Relaxed surfaces of PtGe (Pnma)

Miller indices refer to the conventional cell with roughly a = 5.7 Å, b = 3.7 Å, c = 6.1 Å. A slab's termination, or an adsorbate's site, needn't be the most stable one. Unless it was free, the lattice is the bulk crystal's, which may come from another functional.

A (011) slab with H added as an adsorbate (12 Ge, 1 H and 12 Pt atoms), relaxed in RPBE with the first 14 atoms held:
25
Lattice="5.8537 0 0 0 7.2783 0 0 0 22.8663" pbc="T T F"
Ge 4.021 0.838 5.842
Ge 4.76 4.477 5.842
Pt 5.813 2.3 6.965
Pt 2.967 5.939 6.965
Pt 2.996 3.017 7.104
Pt 5.784 6.656 7.104
Ge 1.855 0.843 7.787
Ge 1.071 4.482 7.787
Ge 4.68 2.651 9.157
Ge 4.1 6.29 9.157
Pt 2.862 1.099 10.14
Pt 0.065 4.739 10.14
Pt 5.789 0.576 10.226
Pt 2.992 4.216 10.226
Ge 1.169 2.676 11.182
Ge 1.763 6.296 11.191
Ge 4.741 0.833 12.548
Ge 3.957 4.466 12.586
Pt 2.843 2.307 13.289
Pt 0.048 5.935 13.252
Pt 0.024 3.025 13.386
Pt 2.889 6.627 13.411
Ge 1.065 0.823 14.345
Ge 1.797 4.483 14.565
H 0.796 0.828 15.879

A (011) slab with H added as an adsorbate (12 Ge, 1 H and 12 Pt atoms), relaxed in RPBE with the first 14 atoms held:
25
Lattice="5.8537 0 0 0 7.2783 0 0 0 22.8663" pbc="T T F"
Ge 4.021 0.838 5.842
Ge 4.76 4.477 5.842
Pt 5.813 2.3 6.965
Pt 2.967 5.939 6.965
Pt 2.996 3.017 7.104
Pt 5.784 6.656 7.104
Ge 1.855 0.843 7.787
Ge 1.071 4.482 7.787
Ge 4.68 2.651 9.157
Ge 4.1 6.29 9.157
Pt 2.862 1.099 10.14
Pt 0.065 4.739 10.14
Pt 5.789 0.576 10.226
Pt 2.992 4.216 10.226
Ge 1.76 6.309 11.201
Ge 1.169 2.666 11.265
Ge 4.067 4.502 12.535
Ge 4.825 0.875 12.575
Pt 2.884 2.328 13.203
Pt 0.121 5.989 13.256
Pt 2.937 6.665 13.369
Pt 0.054 3.073 13.602
Ge 1.157 0.84 14.512
Ge 1.958 4.481 14.561
H 5.27 3.309 15.062

A (011) slab with O added as an adsorbate (12 Ge, 1 O and 12 Pt atoms), relaxed in RPBE with the first 14 atoms held:
25
Lattice="5.8537 0 0 0 7.2783 0 0 0 22.8663" pbc="T T F"
Ge 4.021 0.838 5.842
Ge 4.76 4.477 5.842
Pt 5.813 2.3 6.965
Pt 2.967 5.939 6.965
Pt 2.996 3.017 7.104
Pt 5.784 6.656 7.104
Ge 1.855 0.843 7.787
Ge 1.071 4.482 7.787
Ge 4.68 2.651 9.157
Ge 4.1 6.29 9.157
Pt 2.862 1.099 10.14
Pt 0.065 4.739 10.14
Pt 5.789 0.576 10.226
Pt 2.992 4.216 10.226
Ge 1.146 2.641 11.162
Ge 1.777 6.333 11.198
Ge 3.992 4.448 12.548
Ge 4.859 0.763 12.685
Pt 0.061 5.865 13.103
Pt 2.853 2.262 13.151
Pt 0.015 2.918 13.362
Pt 2.887 6.607 13.412
Ge 1.782 4.522 14.317
Ge 1.572 1.907 15.363
O 1.885 3.693 15.937

A (011) slab with O added as an adsorbate (12 Ge, 1 O and 12 Pt atoms), relaxed in RPBE with the first 14 atoms held:
25
Lattice="5.8537 0 0 0 7.2783 0 0 0 22.8663" pbc="T T F"
Ge 4.021 0.838 5.842
Ge 4.76 4.477 5.842
Pt 5.813 2.3 6.965
Pt 2.967 5.939 6.965
Pt 2.996 3.017 7.104
Pt 5.784 6.656 7.104
Ge 1.855 0.843 7.787
Ge 1.071 4.482 7.787
Ge 4.68 2.651 9.157
Ge 4.1 6.29 9.157
Pt 2.862 1.099 10.14
Pt 0.065 4.739 10.14
Pt 5.789 0.576 10.226
Pt 2.992 4.216 10.226
Ge 1.164 2.668 11.19
Ge 1.754 6.293 11.197
Ge 4.755 0.828 12.556
Ge 3.973 4.469 12.592
Pt 0.053 5.943 13.225
Pt 2.83 2.312 13.251
Pt 0.011 2.991 13.367
Pt 2.879 6.623 13.402
Ge 1.143 0.829 14.5
Ge 1.798 4.464 14.49
O 0.628 0.906 16.096

A (011) slab (12 Ge and 12 Pt atoms), relaxed in RPBE with the first 14 atoms held:
24
Lattice="5.8537 0 0 0 7.2783 0 0 0 22.8663" pbc="T T F"
Ge 4.021 0.838 5.842
Ge 4.76 4.477 5.842
Pt 5.813 2.3 6.965
Pt 2.967 5.939 6.965
Pt 2.996 3.017 7.104
Pt 5.784 6.656 7.104
Ge 1.855 0.843 7.787
Ge 1.071 4.482 7.787
Ge 4.68 2.651 9.157
Ge 4.1 6.29 9.157
Pt 2.862 1.099 10.14
Pt 0.065 4.739 10.14
Pt 5.789 0.576 10.226
Pt 2.992 4.216 10.226
Ge 1.171 2.663 11.204
Ge 1.756 6.303 11.206
Ge 4.787 0.826 12.579
Ge 3.999 4.465 12.579
Pt 2.863 2.29 13.264
Pt 0.068 5.929 13.266
Pt 0.048 3.01 13.403
Pt 2.885 6.648 13.403
Ge 1.095 0.833 14.523
Ge 1.838 4.473 14.523
